Relaxed structures: CsY2CAs

In CsY2CAs, every Y atom was replaced by La or Lu. Each began in the structure of CsY2CAs, and the atoms and the lattice relaxed within its symmetry.

CsLa2CAs (P4mm), held on the lattice of CsY2CAs, relaxed in PBEsol (VASP):
{"group": "P4mm", "cell": {"a": 4.753, "c": 7.437}, "sites": [["As", "1a", 0, 0, 0.3142], ["C", "1b", 0.5, 0.5, 0.6576], ["Cs", "1b", 0.5, 0.5, 0.086], ["La", "2c", 0, 0.5, 0.5623]]}
